Relaxed crystal structures

LaCoN (P42/mmc), relaxed in r2SCAN:
{"group": "P4_2/mmc", "cell": {"a": 3.656, "c": 7.468}, "sites": [["La", "2e", 0, 0, 0.25], ["Co", "2b", 0.5, 0.5, 0], ["N", "2c", 0, 0.5, 0]]}

BaNiN (P42/mmc), relaxed in PBEsol:
{"group": "P4_2/mmc", "cell": {"a": 3.581, "c": 8.397}, "sites": [["Ba", "2e", 0, 0, 0.25], ["Ni", "2b", 0.5, 0.5, 0], ["N", "2c", 0, 0.5, 0]]}

SrRuN (P42/mmc), relaxed in PBEsol:
{"group": "P4_2/mmc", "cell": {"a": 3.759, "c": 7.511}, "sites": [["Sr", "2e", 0, 0, 0.25], ["Ru", "2b", 0.5, 0.5, 0], ["N", "2c", 0, 0.5, 0]]}

SrNiN (Pnma), relaxed in PBEsol:
{"group": "Pnma", "cell": {"a": 8.803, "b": 4.648, "c": 5.085}, "sites": [["Sr", "4c", 0.3427, 0.25, 0.97], ["Ni", "4a", 0, 0, 0], ["N", "4c", 0.0826, 0.25, 0.2321]]}

MgCoN (Pnma), relaxed in PBEsol:
{"group": "Pnma", "cell": {"a": 9.768, "b": 2.813, "c": 4.582}, "sites": [["Mg", "4c", 0.0538, 0.25, 0.2432], ["Co", "4c", 0.204, 0.25, 0.7241], ["N", "4c", 0.3564, 0.25, 0.459]]}

MnTaN (P4/nmm), relaxed in PBEsol:
{"group": "P4/nmm", "origin": 2, "cell": {"a": 2.995, "c": 7.176}, "sites": [["Ta", "2c", 0.25, 0.25, 0.1796], ["Mn", "2c", 0.25, 0.25, 0.5879], ["N", "2c", 0.25, 0.25, 0.8645]]}

CrVN (P4/nmm), relaxed in r2SCAN:
{"group": "P4/nmm", "origin": 2, "cell": {"a": 2.883, "c": 7.184}, "sites": [["V", "2c", 0.25, 0.25, 0.1634], ["Cr", "2c", 0.25, 0.25, 0.5912], ["N", "2c", 0.25, 0.25, 0.8652]]}
